Relaxed structures: In0.5Ga0.5Sb/In0.6875Al0.3125As0.5Sb0.5 on GaSb(001)

Each layer is strained to the substrate's lattice, and an alloy is one quasirandom cell.

A superlattice of the two layers (Al6As14Ga12In30Sb34), relaxed in r2SCAN:
96
Lattice="8.6394 0 0 0 8.6394 0 0 0 38.3027" pbc="T T T"
Ga 4.373 4.338 0.706
Ga 4.405 8.606 0.731
Ga 8.599 4.266 0.755
In 8.583 0.052 0.851
Sb 2.178 4.324 2.188
Sb 6.471 4.359 2.33
Sb 2.305 8.631 2.312
Sb 6.353 8.57 2.496
In 2.248 2.202 3.993
In 2.201 6.434 4.004
Ga 6.44 6.412 3.987
In 6.421 2.201 4.093
Sb 8.535 6.465 5.566
Sb 0.041 2.146 5.689
Sb 4.428 6.37 5.691
Sb 4.302 2.265 5.869
In 8.615 4.348 7.373
Ga 4.367 4.376 7.407
In 4.354 8.584 7.395
In 8.598 8.585 7.378
Sb 2.263 4.428 8.966
Sb 6.396 4.323 9.079
Sb 2.154 8.525 9.083
Sb 6.478 0 9.192
In 2.198 2.197 10.639
Ga 6.44 2.196 10.665
Ga 2.2 6.434 10.655
Ga 6.447 6.446 10.661
Sb 0.006 6.374 12.121
Sb 8.545 2.273 12.223
Sb 4.319 6.467 12.25
Sb 4.411 2.157 12.346
Ga 4.345 4.342 13.842
Ga 8.594 4.363 13.811
Ga 4.346 8.601 13.832
In 8.627 8.608 13.776
Sb 2.137 4.309 15.302
Sb 2.24 0.012 15.399
Sb 6.483 4.417 15.41
Sb 6.411 8.522 15.45
In 6.489 2.151 17.042
In 2.144 2.195 17.128
In 2.158 6.446 17.084
Ga 6.454 6.467 17.075
Sb 4.41 6.455 18.712
Sb 8.523 6.498 18.697
Sb 8.592 2.141 18.847
Sb 4.357 2.176 18.794
In 4.436 4.334 20.502
In 8.483 4.374 20.496
In 4.355 8.617 20.474
In 8.581 8.583 20.567
As 2.189 8.623 21.977
Sb 2.147 4.32 22.064
As 6.422 8.546 22.122
As 6.451 4.404 22.188
Al 6.363 6.5 23.532
In 2.18 2.021 23.641
In 6.445 2.13 23.614
In 2.266 6.602 23.633
As 8.627 2.021 25.118
As 4.45 6.52 25.129
Sb 8.521 6.594 25.076
As 4.319 2.133 25.21
Al 4.331 4.344 26.433
Al 4.419 8.634 26.537
Al 8.523 0.096 26.637
In 0.026 4.222 26.555
As 6.441 0.06 27.964
Sb 2.178 8.603 28.049
Sb 6.367 4.286 28.089
Sb 2.301 4.376 28.148
In 6.473 6.63 29.582
In 6.37 2.028 29.714
Al 2.175 6.522 29.689
In 2.272 2.135 29.833
Sb 0.053 6.54 31.266
Sb 4.273 6.559 31.281
As 4.374 2.082 31.404
Sb 8.588 2.127 31.397
In 4.43 4.258 32.849
In 8.492 4.379 33.014
In 4.317 0.06 33.078
In 8.634 8.608 33.154
Sb 2.201 4.283 34.504
As 2.184 0.052 34.632
As 6.394 4.415 34.607
As 6.444 8.56 34.662
Al 6.35 6.473 36.016
In 6.457 2.183 36.097
In 2.304 6.538 36.11
In 2.178 2.123 36.256
Sb 8.537 6.415 37.527
As 4.458 6.487 37.631
As 4.375 2.142 37.739
As 8.587 2.233 37.67
